Relaxed point defects in Sc4Hf3O12 (P-1)

Each is one defect in a periodic cell, named by the atoms that it adds and removes. Nearby atoms may have rearranged, and its site needn't be the most stable one. Unless it was free, the lattice is the bulk crystal's, which may come from another functional.

One interstitial Ag atom (AgHf18O72Sc24, charge +3), loosely relaxed in r2SCAN:
115
Lattice="-7.1892 6.068 -0.0024 1.984 2.3596 -11.8184 -4.0895 -12.127 0.0025" pbc="T T T"
O -4.917 3.329 -11.453
O -2.835 -8.793 -11.386
O -7.832 -1.264 -11.397
O -1.704 -1.262 -11.359
O -2.708 4.775 -11.415
O -3.883 -2.725 -11.345
Sc -5.798 -1.905 -11.208
Sc 0.397 -1.875 -11.198
Sc -0.64 4.179 -11.185
O -5.938 -4.478 -10.777
Hf -4.869 1.307 -10.774
O -6.923 1.573 -10.756
O -0.78 1.592 -10.763
Hf -3.892 -4.787 -10.68
Hf 1.273 1.286 -10.726
O -5.482 5.522 -9.955
O -3.43 -6.615 -9.925
O -4.568 -0.536 -9.907
Sc -1.693 -7.832 -9.706
Sc -2.786 -1.684 -9.717
Sc -3.753 4.306 -9.725
O -3.503 2.203 -9.493
O -8.649 -3.872 -9.443
O -2.502 -3.805 -9.337
O -6.487 -2.293 -9.263
O -0.209 -2.238 -9.216
O -1.296 3.792 -9.21
Hf -6.733 -4.295 -8.914
Hf -1.579 1.815 -8.922
Hf -7.691 1.883 -8.891
O -6.991 -6.304 -8.506
O -4.734 -4.778 -8.503
O -7.985 -0.186 -8.488
O -1.892 -0.205 -8.543
O 0.368 1.298 -8.407
O -5.78 1.38 -8.339
Sc -5.853 -0.689 -8.223
Sc -4.483 -6.876 -8.077
Sc -6.477 5.301 -8.089
O -2.67 -8.007 -7.782
O -4.719 4.126 -7.782
O -3.697 -1.899 -7.673
Sc -3.302 -3.97 -7.286
Sc -9.641 -3.856 -7.052
O -7.509 -4.228 -6.977
O -1.243 -4.078 -6.953
Sc -4.498 2.284 -6.995
O -2.384 1.83 -6.947
Hf -7.623 -6.639 -6.592
Hf -8.681 -0.667 -6.562
Hf -2.327 -0.405 -6.587
O -6.797 -1.468 -6.524
O -5.614 -7.382 -6.38
O -3.358 -5.867 -6.408
O -0.453 -1.243 -6.412
O -5.401 6.244 -6.33
O -4.395 0.111 -6.153
Ag -4.647 -1.842 -5.909
O -4.889 -3.8 -5.655
O -3.886 -9.937 -5.484
O -8.832 -2.45 -5.407
O -5.921 2.178 -5.415
O -3.668 3.693 -5.445
Hf -0.598 -3.024 -5.263
O -2.494 -2.253 -5.325
Hf -6.959 -3.29 -5.237
Hf -1.664 2.95 -5.234
O -6.899 -5.524 -4.874
O -8.03 0.373 -4.869
Sc -4.782 -5.976 -4.836
Sc 0.353 0.164 -4.763
O -1.779 0.524 -4.845
Sc -5.974 0.287 -4.527
O -5.602 -1.783 -4.154
O -4.57 -7.815 -4.041
O -6.609 4.315 -4.041
Sc -2.814 -8.989 -3.734
Sc -4.794 3.188 -3.744
Sc -3.434 -3.012 -3.611
O -3.502 -5.076 -3.485
O -9.656 -4.987 -3.401
O -7.384 -3.489 -3.278
O -1.296 -3.507 -3.342
O -4.549 1.093 -3.309
O -2.294 2.61 -3.321
Hf -1.59 -5.576 -2.934
Hf -7.702 -5.504 -2.899
Hf -2.549 0.601 -2.909
O -7.978 -7.483 -2.612
O -9.072 -1.455 -2.607
O -2.802 -1.401 -2.577
O -6.782 0.119 -2.479
O -0.635 0.178 -2.385
O -5.782 -5.891 -2.323
Sc -5.538 -7.996 -2.099
Sc -6.5 -2.005 -2.108
Sc -7.588 4.137 -2.122
O -3.808 -9.21 -1.87
O -4.715 -3.154 -1.92
O -5.851 2.927 -1.897
O -8.501 -5.293 -1.055
O -2.36 -5.266 -1.069
Hf -10.553 -4.976 -1.108
Hf -5.391 1.098 -1.141
Hf -4.414 -4.996 -1.047
O -3.345 0.768 -1.041
Sc -8.641 -7.869 -0.638
Sc -9.684 -1.813 -0.627
Sc -3.486 -1.778 -0.623
O -7.58 -2.427 -0.466
O -5.403 -0.965 -0.477
O -6.575 -8.47 -0.409
O -4.367 -7.018 -0.366
O -1.454 -2.426 -0.434
O -6.45 5.103 -0.443

One interstitial Ag atom (AgHf18O72Sc24, charge -1), loosely relaxed in r2SCAN:
115
Lattice="-7.1892 6.068 -0.0024 1.984 2.3596 -11.8184 -4.0895 -12.127 0.0025" pbc="T T T"
O -7.862 -1.263 -11.482
O -1.678 -1.25 -11.455
O -2.819 -8.817 -11.371
O -3.874 -2.747 -11.389
O -4.93 3.337 -11.446
O -2.708 4.766 -11.4
Sc -5.778 -1.894 -11.268
Sc 0.397 -1.835 -11.218
Sc -0.642 4.144 -11.183
Hf -4.866 1.311 -10.772
O -6.924 1.516 -10.768
O -0.77 1.63 -10.781
Hf -3.893 -4.814 -10.705
O -5.929 -4.478 -10.705
Hf 1.282 1.301 -10.655
O -3.423 -6.663 -9.979
O -4.514 -0.533 -9.941
O -5.492 5.512 -9.938
Sc -8.839 -1.77 -9.733
Sc -2.705 -1.692 -9.745
Sc -3.74 4.332 -9.693
O -3.447 2.219 -9.563
O -2.453 -3.877 -9.455
O -6.619 -2.198 -9.421
O -8.607 -3.868 -9.34
O -0.282 -2.217 -9.276
O -1.272 3.806 -9.211
Hf -1.58 1.82 -8.903
Hf -7.682 1.889 -8.926
Hf -6.597 -4.152 -8.727
O -4.639 -4.873 -8.587
O -8.054 -0.158 -8.585
O -6.952 -6.268 -8.492
O -1.815 -0.157 -8.522
O 0.408 1.307 -8.463
O -5.729 1.471 -8.462
Sc -5.915 -0.605 -8.33
Sc -4.458 -6.89 -8.074
Sc -6.544 5.281 -8.065
O -2.649 -7.981 -7.771
O -3.324 -1.962 -7.847
O -4.713 4.113 -7.791
Sc -3.273 -3.938 -7.374
Sc -9.602 -3.852 -7.108
O -1.223 -4.133 -6.997
O -2.309 1.992 -6.983
O -7.595 -4.417 -6.879
Sc -4.479 2.209 -6.928
Ag -5.221 -2.407 -6.718
Hf -7.655 -6.673 -6.617
Hf -8.674 -0.55 -6.553
Hf -2.468 -0.592 -6.599
O -6.702 -0.587 -6.468
O -5.617 -7.374 -6.351
O -3.378 -5.827 -6.381
O -0.494 -1.365 -6.399
O -5.483 6.179 -6.379
O -4.27 0.224 -6.244
O -3.823 -9.936 -5.501
O -8.666 -2.364 -5.459
O -2.678 -2.387 -5.403
O -5.98 2.196 -5.427
O -3.681 3.645 -5.414
Hf -0.71 -3.138 -5.217
Hf -1.636 2.934 -5.246
Hf -6.912 -3.506 -5.121
O -4.982 -4.066 -5.037
O -1.772 0.474 -4.876
Sc -4.788 -6.016 -4.768
O -7.034 -5.691 -4.81
Sc 0.307 0.099 -4.839
O -8.169 0.573 -4.821
Sc -5.943 0.16 -4.743
O -5.77 -1.816 -4.135
O -4.498 -7.887 -4.024
O -6.68 4.284 -4.028
Sc -2.718 -9.025 -3.762
Sc -4.885 3.136 -3.77
Sc -3.79 -3.004 -3.729
O -9.729 -5.089 -3.395
O -4.576 1.087 -3.356
O -1.359 -3.453 -3.262
O -2.248 2.571 -3.33
O -3.551 -5.125 -3.238
O -7.548 -3.581 -3.191
Hf -2.61 0.559 -2.971
Hf -7.77 -5.623 -2.877
Hf -1.572 -5.5 -2.882
O -8.065 -7.574 -2.583
O -9.019 -1.434 -2.642
O -2.988 -1.401 -2.64
O -6.803 0.156 -2.434
O -5.84 -5.976 -2.336
O -0.725 0.132 -2.306
Sc -6.582 -1.968 -2.198
Sc -5.491 -8.057 -2.109
Sc -7.596 4.117 -2.108
O -3.752 -9.242 -1.922
O -4.85 -3.172 -1.905
O -5.902 2.906 -1.871
Hf -5.407 1.081 -1.157
Hf -10.575 -5.01 -1.115
Hf -4.389 -5.016 -1.138
O -3.356 0.795 -1.075
O -8.536 -5.382 -1.025
O -2.327 -5.33 -0.987
Sc -9.66 -1.809 -0.665
Sc -3.51 -1.775 -0.662
Sc -8.648 -7.871 -0.572
O -7.591 -2.424 -0.468
O -5.407 -0.955 -0.483
O -6.581 -8.487 -0.425
O -4.364 -7.052 -0.442
O -1.46 -2.39 -0.421
O -6.448 5.083 -0.391

One interstitial Ag atom (AgHf18O72Sc24, charge -3), loosely relaxed in r2SCAN:
115
Lattice="-7.1892 6.068 -0.0024 1.984 2.3596 -11.8184 -4.0895 -12.127 0.0025" pbc="T T T"
O -3.931 -2.661 -11.692
O -1.657 -1.263 -11.503
O -7.924 -1.185 -11.494
O -2.847 -8.789 -11.385
O -4.891 3.385 -11.398
O -2.698 4.784 -11.415
Sc 0.409 -1.865 -11.214
Sc -0.649 4.228 -11.204
Sc -5.776 -1.907 -11.13
Hf -3.911 -4.668 -10.765
O -6.026 -4.508 -10.752
O -0.774 1.567 -10.754
Hf 1.283 1.317 -10.689
Hf -4.939 1.351 -10.713
O -6.948 1.598 -10.663
O -3.547 -6.57 -10.002
O -2.28 -3.914 -9.955
O -4.61 -0.459 -9.9
O -5.446 5.57 -9.946
Sc -2.73 -1.751 -9.829
Sc -1.71 -7.761 -9.719
Sc -3.715 4.358 -9.69
O -3.567 2.237 -9.399
O -8.698 -3.873 -9.327
O -6.912 -2.095 -9.342
O -0.194 -2.117 -9.29
O -1.355 3.794 -9.261
Hf -1.622 1.783 -8.888
Hf -6.618 -4.14 -8.842
Hf -0.728 -4.004 -8.743
O -6.997 -6.216 -8.505
O -8.136 -0.061 -8.481
O -2.149 -0.146 -8.52
O 0.317 1.278 -8.385
O -5.909 1.539 -8.338
O -4.67 -4.943 -8.181
Ag -4.596 -2.623 -8.246
Sc -5.978 -0.519 -8.199
Sc -4.51 -6.905 -8.084
Sc -6.456 5.301 -8.061
O -2.324 -2.569 -7.878
O -2.701 -7.943 -7.786
O -4.715 4.171 -7.796
Sc -9.567 -3.804 -7.089
Sc -4.431 2.24 -7.081
O -2.294 2.114 -7.001
O -7.459 -4.155 -6.908
O -1.227 -4.404 -6.72
Hf -2.573 -0.876 -6.66
Hf -7.63 -6.619 -6.599
Sc -3.383 -4.001 -6.619
Hf -8.716 -0.528 -6.521
O -5.626 -7.345 -6.374
O -0.441 -1.383 -6.391
O -6.745 -1.148 -6.383
O -4.346 0.19 -6.447
O -5.428 6.276 -6.381
O -3.354 -5.972 -6.029
O -3.906 -9.956 -5.499
O -8.804 -2.399 -5.473
O -5.895 2.19 -5.451
O -3.702 3.699 -5.467
Hf -6.729 -2.96 -5.368
O -2.614 -2.519 -5.292
Hf -1.661 3.025 -5.308
O -4.97 -3.981 -5.198
Hf -0.553 -3.109 -5.171
Sc 0.265 0.123 -4.862
Sc -5.8 0.163 -4.889
O -1.884 0.268 -4.94
O -7.045 -5.768 -4.845
O -7.927 0.334 -4.724
Sc -4.931 -5.954 -4.62
O -5.559 -1.689 -4.078
O -4.553 -7.864 -4.041
O -6.564 4.331 -4.032
Sc -2.766 -8.993 -3.798
Sc -4.744 3.144 -3.767
Sc -3.88 -2.911 -3.687
O -9.702 -5.005 -3.451
O -7.382 -3.463 -3.434
O -4.591 1.022 -3.385
O -2.363 2.554 -3.422
O -3.49 -4.974 -3.263
O -1.11 -3.515 -3.254
Hf -7.753 -5.457 -2.968
Hf -2.596 0.524 -3.018
Hf -8.713 0.542 -2.89
O -7.998 -7.461 -2.625
O -9.042 -1.456 -2.623
O -2.885 -1.45 -2.618
O -5.776 -5.893 -2.542
O -0.685 0.166 -2.403
Sc -5.557 -8.021 -2.166
O -6.836 0.135 -2.237
Sc -6.623 -1.955 -2.142
Sc -7.536 4.139 -2.112
O -3.849 -9.249 -1.976
O -4.882 -3.11 -1.894
O -5.795 2.927 -1.887
Hf -4.372 -4.995 -1.206
O -8.533 -5.244 -1.08
Hf -10.568 -4.932 -1.127
O -3.333 0.779 -1.097
Hf -5.389 1.073 -1.117
O -2.309 -5.393 -0.986
Sc -8.644 -7.858 -0.649
O -4.448 -7.034 -0.629
Sc -3.501 -1.778 -0.642
Sc -9.683 -1.703 -0.588
O -6.621 -8.455 -0.483
O -7.621 -2.357 -0.436
O -1.425 -2.401 -0.443
O -5.369 -0.938 -0.374
O -6.45 5.128 -0.439

One interstitial Ag atom (AgHf18O72Sc24, charge -2, atomic moments summing to 0.7 μB), loosely relaxed in r2SCAN:
115
Lattice="-7.1892 6.068 -0.0024 1.984 2.3596 -11.8184 -4.0895 -12.127 0.0025" pbc="T T T"
O -3.934 -2.668 -11.613
O -1.665 -1.256 -11.489
O -7.92 -1.182 -11.499
O -2.837 -8.796 -11.387
O -4.894 3.381 -11.389
O -2.696 4.787 -11.408
Sc -5.804 -1.856 -11.188
Sc 0.404 -1.863 -11.218
Sc -0.651 4.189 -11.198
Hf -3.876 -4.743 -10.799
O -0.78 1.591 -10.758
O -5.956 -4.471 -10.74
Hf 1.275 1.312 -10.697
Hf -4.936 1.35 -10.702
O -6.952 1.594 -10.66
O -3.518 -6.598 -10.004
O -2.304 -3.915 -9.937
O -4.625 -0.482 -9.896
O -5.449 5.568 -9.949
Sc -2.716 -1.747 -9.812
Sc -1.685 -7.774 -9.721
Sc -3.724 4.352 -9.692
O -6.849 -2.119 -9.375
O -3.563 2.236 -9.398
O -8.682 -3.881 -9.342
O -0.202 -2.115 -9.296
O -1.348 3.804 -9.243
Hf -1.616 1.793 -8.883
Hf -6.654 -4.178 -8.85
Hf -0.731 -3.999 -8.744
O -7 -6.213 -8.505
O -8.117 -0.075 -8.484
O -2.138 -0.143 -8.524
O 0.327 1.283 -8.395
O -4.642 -4.904 -8.279
O -5.907 1.555 -8.345
Ag -4.636 -2.587 -8.158
Sc -5.988 -0.489 -8.201
Sc -4.49 -6.889 -8.081
Sc -6.454 5.304 -8.065
O -2.307 -2.566 -7.874
O -2.688 -7.951 -7.794
O -4.715 4.171 -7.795
Sc -9.578 -3.805 -7.08
Sc -4.43 2.242 -7.072
O -2.297 2.102 -6.993
O -7.45 -4.139 -6.917
O -1.215 -4.416 -6.716
Hf -2.558 -0.852 -6.655
Hf -7.634 -6.627 -6.592
Sc -3.347 -4.004 -6.632
Hf -8.708 -0.545 -6.518
O -4.351 0.183 -6.45
O -5.629 -7.332 -6.383
O -0.437 -1.367 -6.391
O -6.734 -1.181 -6.39
O -5.423 6.283 -6.381
O -3.365 -5.973 -6.075
O -3.91 -9.953 -5.497
O -8.812 -2.408 -5.467
O -3.704 3.706 -5.465
O -5.9 2.185 -5.449
Hf -6.752 -2.98 -5.331
O -2.622 -2.51 -5.307
Hf -1.661 3.036 -5.312
O -4.964 -3.966 -5.237
Hf -0.548 -3.09 -5.178
Sc 0.268 0.128 -4.857
Sc -5.806 0.155 -4.887
O -1.88 0.261 -4.939
O -7.042 -5.742 -4.848
O -7.937 0.292 -4.719
Sc -4.928 -5.939 -4.622
O -5.574 -1.699 -4.071
O -4.559 -7.849 -4.043
O -6.557 4.332 -4.032
Sc -2.776 -8.99 -3.788
Sc -4.743 3.135 -3.763
Sc -3.881 -2.908 -3.691
O -9.707 -5.004 -3.442
O -7.396 -3.463 -3.413
O -4.597 1.017 -3.386
O -2.363 2.55 -3.429
O -3.501 -4.968 -3.272
O -1.112 -3.515 -3.269
Hf -7.759 -5.466 -2.968
Hf -2.604 0.519 -3.019
Hf -8.722 0.546 -2.893
O -7.985 -7.471 -2.614
O -9.05 -1.452 -2.616
O -2.893 -1.453 -2.621
O -5.783 -5.884 -2.525
O -0.69 0.158 -2.399
Sc -5.571 -8.026 -2.18
O -6.849 0.145 -2.231
Sc -6.619 -1.941 -2.139
Sc -7.534 4.133 -2.114
O -3.86 -9.248 -1.973
O -4.886 -3.113 -1.888
O -5.788 2.932 -1.882
Hf -4.389 -4.984 -1.188
O -8.532 -5.248 -1.078
Hf -10.576 -4.937 -1.136
O -3.341 0.769 -1.095
Hf -5.395 1.075 -1.115
O -2.335 -5.39 -0.987
Sc -8.639 -7.856 -0.643
O -4.459 -7.038 -0.623
Sc -3.507 -1.767 -0.644
Sc -9.685 -1.689 -0.594
O -6.613 -8.481 -0.481
O -7.627 -2.356 -0.438
O -1.431 -2.396 -0.443
O -5.381 -0.941 -0.375
O -6.44 5.123 -0.435

One interstitial Ag atom (AgHf18O72Sc24, atomic moments summing to 0.8 μB), loosely relaxed in r2SCAN:
115
Lattice="-7.1892 6.068 -0.0024 1.984 2.3596 -11.8184 -4.0895 -12.127 0.0025" pbc="T T T"
O -7.848 -1.27 -11.45
O -1.687 -1.253 -11.451
O -4.93 3.341 -11.452
O -2.825 -8.809 -11.365
O -3.881 -2.747 -11.378
O -2.71 4.756 -11.402
Sc -5.78 -1.884 -11.246
Sc 0.388 -1.84 -11.226
Sc -0.65 4.142 -11.181
Hf -4.865 1.321 -10.784
O -6.925 1.535 -10.777
O -0.78 1.623 -10.782
Hf -3.885 -4.81 -10.702
O -5.932 -4.51 -10.712
Hf 1.269 1.296 -10.673
O -3.421 -6.645 -9.95
O -4.516 -0.52 -9.948
O -5.502 5.511 -9.947
Sc -8.843 -1.764 -9.723
Sc -2.717 -1.694 -9.745
Sc -3.758 4.322 -9.704
O -3.452 2.221 -9.559
O -8.61 -3.87 -9.375
O -2.46 -3.876 -9.43
O -6.552 -2.217 -9.338
O -0.286 -2.211 -9.274
O -1.265 3.808 -9.199
Hf -1.579 1.821 -8.902
Hf -7.685 1.895 -8.94
Hf -6.639 -4.209 -8.793
O -8.017 -0.162 -8.568
O -6.979 -6.272 -8.499
O -4.664 -4.825 -8.521
O -1.841 -0.165 -8.517
O 0.407 1.309 -8.46
O -5.734 1.482 -8.458
Sc -5.866 -0.563 -8.312
Sc -4.452 -6.875 -8.066
Sc -6.536 5.285 -8.069
O -3.416 -1.965 -7.857
O -2.638 -7.985 -7.77
O -4.722 4.123 -7.787
Sc -3.228 -3.939 -7.327
Sc -9.599 -3.853 -7.093
O -1.198 -4.14 -6.996
O -2.315 1.991 -6.979
O -7.538 -4.324 -6.891
Sc -4.472 2.224 -6.935
Hf -7.655 -6.666 -6.609
Ag -5.179 -2.374 -6.65
Hf -8.666 -0.577 -6.557
Hf -2.477 -0.591 -6.604
O -6.685 -0.764 -6.457
O -5.619 -7.353 -6.353
O -3.353 -5.842 -6.374
O -0.489 -1.354 -6.403
O -5.46 6.211 -6.375
O -4.297 0.217 -6.279
O -3.836 -9.935 -5.497
O -8.689 -2.384 -5.435
O -2.672 -2.415 -5.443
O -5.968 2.18 -5.431
O -3.683 3.669 -5.421
Hf -1.64 2.95 -5.254
O -4.974 -4.038 -5.167
Hf -0.682 -3.124 -5.224
Hf -6.934 -3.48 -5.061
O -1.786 0.448 -4.884
Sc -4.792 -6.002 -4.779
O -7.034 -5.653 -4.806
Sc 0.303 0.106 -4.834
O -8.124 0.537 -4.839
Sc -5.943 0.151 -4.742
O -5.765 -1.842 -4.12
O -4.514 -7.873 -4.025
O -6.659 4.286 -4.037
Sc -4.868 3.128 -3.77
Sc -2.75 -9.019 -3.749
Sc -3.785 -3.002 -3.743
O -9.729 -5.081 -3.388
O -4.58 1.07 -3.366
O -3.559 -5.1 -3.287
O -1.345 -3.46 -3.288
O -2.259 2.567 -3.345
O -7.54 -3.582 -3.159
Hf -2.606 0.554 -2.973
Hf -7.777 -5.624 -2.861
Hf -1.578 -5.507 -2.903
O -2.982 -1.411 -2.66
O -8.042 -7.581 -2.582
O -9.04 -1.433 -2.641
O -6.81 0.154 -2.441
O -5.838 -5.969 -2.336
O -0.721 0.13 -2.313
Sc -6.571 -1.963 -2.172
Sc -5.513 -8.055 -2.109
Sc -7.593 4.114 -2.119
O -3.765 -9.24 -1.902
O -4.84 -3.172 -1.912
O -5.89 2.907 -1.88
Hf -5.407 1.079 -1.165
Hf -10.578 -5.012 -1.105
Hf -4.398 -5.013 -1.133
O -3.357 0.783 -1.077
O -8.536 -5.384 -1.01
O -2.339 -5.321 -1.014
Sc -9.668 -1.81 -0.663
Sc -3.509 -1.778 -0.672
Sc -8.654 -7.89 -0.585
O -7.599 -2.424 -0.464
O -5.413 -0.959 -0.494
O -6.577 -8.495 -0.416
O -4.372 -7.048 -0.427
O -1.468 -2.393 -0.435
O -6.453 5.078 -0.4

One interstitial Ag atom (AgHf18O72Sc24, charge +2, atomic moments summing to 1 μB), loosely relaxed in r2SCAN:
115
Lattice="-7.1892 6.068 -0.0024 1.984 2.3596 -11.8184 -4.0895 -12.127 0.0025" pbc="T T T"
Ag -2.566 -6.72 -11.778
O -2.91 -8.939 -11.46
O -3.911 -2.719 -11.378
O -7.839 -1.447 -11.374
O -1.683 -1.29 -11.413
O -4.926 3.332 -11.394
O -2.703 4.744 -11.366
Sc -5.791 -1.872 -11.202
Sc 0.37 -1.896 -11.16
Sc -0.774 3.911 -11.111
O -6.951 1.623 -10.753
O -5.984 -4.445 -10.744
Hf -4.893 1.296 -10.681
Hf 1.237 1.265 -10.696
O -0.834 1.636 -10.746
Hf -3.976 -4.651 -10.583
O -3.426 -6.601 -9.901
O -4.53 -0.566 -9.947
O -5.53 5.485 -9.936
Sc -2.734 -1.729 -9.693
Sc -3.803 4.308 -9.68
Sc -8.654 -1.86 -9.502
O -8.624 -3.929 -9.424
O -2.475 -3.828 -9.433
O -3.496 2.208 -9.44
O -6.502 -2.271 -9.179
O -0.27 -2.256 -9.188
O -1.273 3.763 -9.128
Hf -7.724 1.832 -8.861
Hf -6.715 -4.312 -8.832
Hf -1.583 1.771 -8.826
O -7.018 -6.3 -8.456
O -4.712 -4.753 -8.477
O -1.913 -0.23 -8.472
O -8.007 -0.201 -8.438
O -5.756 1.327 -8.437
O 0.392 1.286 -8.422
Sc -5.527 -0.762 -8.051
Sc -4.445 -6.877 -8.023
Sc -6.529 5.277 -8.042
O -2.658 -8.022 -7.765
O -3.755 -1.944 -7.794
O -4.769 4.11 -7.772
O -1.3 -4.088 -6.957
Sc -9.599 -3.859 -6.999
Sc -3.423 -3.813 -7.021
Sc -4.47 2.219 -7.028
O -7.464 -4.074 -6.946
O -2.338 1.928 -6.933
Hf -2.54 -0.626 -6.562
Hf -7.65 -6.72 -6.55
Hf -8.679 -0.592 -6.538
O -5.597 -7.394 -6.377
O -3.357 -5.87 -6.356
O -6.656 -1.297 -6.372
O -0.492 -1.298 -6.367
O -4.397 0.18 -6.361
O -5.407 6.244 -6.328
O -4.925 -3.879 -5.488
O -2.655 -2.396 -5.452
O -5.936 2.186 -5.485
O -3.868 -9.957 -5.447
O -8.818 -2.366 -5.426
O -3.669 3.657 -5.436
Hf -6.775 -3.054 -5.265
Hf -0.597 -3.072 -5.27
Hf -1.646 2.954 -5.259
O -6.966 -5.668 -4.893
O -1.855 0.407 -4.874
O -7.985 0.462 -4.893
Sc -4.831 -5.906 -4.797
Sc -5.85 0.148 -4.806
Sc 0.271 0.113 -4.781
O -4.557 -7.808 -4.024
O -5.578 -1.744 -4.046
O -6.561 4.306 -4.038
Sc -2.763 -8.96 -3.779
Sc -3.814 -2.895 -3.78
Sc -4.809 3.128 -3.77
O -9.706 -5.014 -3.35
O -3.525 -4.971 -3.395
O -7.421 -3.468 -3.358
O -1.218 -3.459 -3.354
O -4.556 1.048 -3.429
O -2.269 2.564 -3.344
Hf -7.71 -5.465 -2.996
Hf -1.55 -5.448 -3.001
Hf -2.607 0.543 -2.962
O -9.016 -1.378 -2.714
O -7.89 -7.508 -2.618
O -2.879 -1.441 -2.636
O -5.789 -5.817 -2.447
O -0.651 0.113 -2.433
O -6.831 0.173 -2.381
Sc -5.715 -7.89 -2.259
Sc -6.555 -1.936 -2.143
Sc -7.589 4.093 -2.135
O -3.72 -9.21 -1.866
O -4.82 -3.107 -1.893
O -5.801 2.919 -1.883
Hf -10.455 -5.132 -1.236
O -8.433 -5.333 -1.086
O -2.315 -5.344 -1.074
Hf -4.39 -4.947 -1.144
O -3.416 0.717 -1.074
Hf -5.46 1.063 -1.115
Sc -9.554 -1.505 -0.755
Sc -3.524 -1.78 -0.664
Sc -8.621 -7.908 -0.626
O -4.381 -6.911 -0.498
O -7.658 -2.384 -0.454
O -6.41 5.066 -0.453
O -6.567 -8.436 -0.394
O -1.465 -2.407 -0.42
O -5.432 -0.973 -0.415

One interstitial Al atom (AlHf18O72Sc24, charge +3), loosely relaxed in r2SCAN:
115
Lattice="-7.1892 6.068 -0.0024 1.984 2.3596 -11.8184 -4.0895 -12.127 0.0025" pbc="T T T"
O -2.875 -8.633 -11.605
O -1.679 -1.289 -11.379
O -8.011 -1.071 -11.421
O -4.924 3.356 -11.409
O -2.709 4.727 -11.396
O -3.894 -2.744 -11.34
Sc 0.361 -1.906 -11.154
Sc -5.781 -1.804 -11.22
Sc -0.816 3.89 -11.188
O -5.927 -4.563 -10.773
O -0.748 1.686 -10.77
Hf -4.846 1.333 -10.662
Hf 1.287 1.29 -10.748
O -6.894 1.705 -10.716
Hf -3.904 -4.656 -10.494
O -3.159 -6.54 -10.028
O -5.556 5.554 -9.96
O -4.504 -0.538 -9.935
Sc -2.725 -1.686 -9.656
Sc -3.831 4.34 -9.7
O -8.591 -3.853 -9.562
Sc -8.608 -1.76 -9.527
O -3.432 2.266 -9.492
O -2.473 -3.781 -9.309
O -6.48 -2.262 -9.276
O -0.25 -2.231 -9.163
O -1.176 3.805 -9.164
Hf -6.723 -4.311 -8.887
Hf -1.539 1.819 -8.831
Hf -7.682 1.862 -8.827
O -7.066 -6.276 -8.511
O -4.71 -4.792 -8.486
O -1.879 -0.189 -8.458
O -7.881 -0.191 -8.39
O 0.421 1.34 -8.394
O -5.707 1.37 -8.438
Sc -4.361 -6.882 -8.053
Sc -5.54 -0.74 -8.055
Sc -6.544 5.323 -8.029
O -2.588 -8.009 -7.79
O -3.762 -1.927 -7.786
O -4.78 4.151 -7.791
Sc -3.384 -3.812 -7.054
O -7.468 -4.121 -6.973
O -2.356 1.996 -6.971
Sc -4.484 2.264 -7.007
O -1.253 -4.111 -6.921
Sc -9.616 -3.84 -6.942
Hf -7.659 -6.646 -6.573
Hf -2.553 -0.636 -6.564
Hf -8.632 -0.622 -6.519
O -5.592 -7.351 -6.43
O -3.311 -5.882 -6.382
O -6.63 -1.368 -6.368
O -0.493 -1.292 -6.355
O -4.398 0.197 -6.367
O -5.421 6.266 -6.303
O -4.907 -3.9 -5.52
O -2.646 -2.411 -5.465
O -5.93 2.168 -5.458
O -3.699 3.733 -5.456
O -3.918 -9.949 -5.436
O -8.827 -2.41 -5.39
Hf -0.586 -3.068 -5.256
Hf -1.697 2.988 -5.304
Hf -6.76 -3.116 -5.248
Sc -4.803 -5.921 -4.878
O -7.972 0.369 -4.852
O -1.887 0.408 -4.9
O -6.951 -5.638 -4.849
Sc -5.844 0.101 -4.818
Sc 0.244 0.108 -4.765
O -4.642 -7.821 -4.029
O -5.551 -1.786 -4.032
O -6.565 4.291 -4.039
Sc -2.869 -8.947 -3.765
Sc -3.786 -2.957 -3.794
Sc -4.786 3.104 -3.769
O -3.56 -5.041 -3.425
O -1.257 -3.513 -3.362
O -4.622 0.994 -3.386
O -2.45 2.558 -3.434
O -9.708 -4.969 -3.335
O -7.354 -3.485 -3.309
Hf -1.601 -5.521 -2.99
Hf -2.647 0.503 -2.996
Hf -7.695 -5.45 -2.935
O -2.892 -1.471 -2.659
O -9.153 -1.439 -2.658
O -7.938 -7.498 -2.545
O -0.667 0.078 -2.514
Sc -5.812 -8 -2.294
O -5.827 -5.907 -2.261
O -6.897 0.1 -2.328
Sc -7.599 4.051 -2.168
Sc -6.498 -1.975 -2.122
O -4.775 -3.188 -1.863
O -5.822 2.902 -1.888
O -4.072 -9.291 -1.791
Hf -10.514 -5.107 -1.327
Hf -5.482 1.033 -1.159
O -2.39 -5.388 -1.051
Hf -4.425 -4.992 -1.075
O -3.434 0.661 -1.107
O -8.491 -5.197 -1.048
Sc -3.5 -1.795 -0.667
Sc -8.636 -7.959 -0.601
Sc -9.513 -1.524 -0.633
O -6.433 5.109 -0.484
O -6.41 -8.69 -0.401
O -7.62 -2.361 -0.426
O -1.46 -2.412 -0.444
O -5.405 -0.99 -0.414
O -4.355 -7.197 -0.215
Al -4.608 -9.095 -0.001
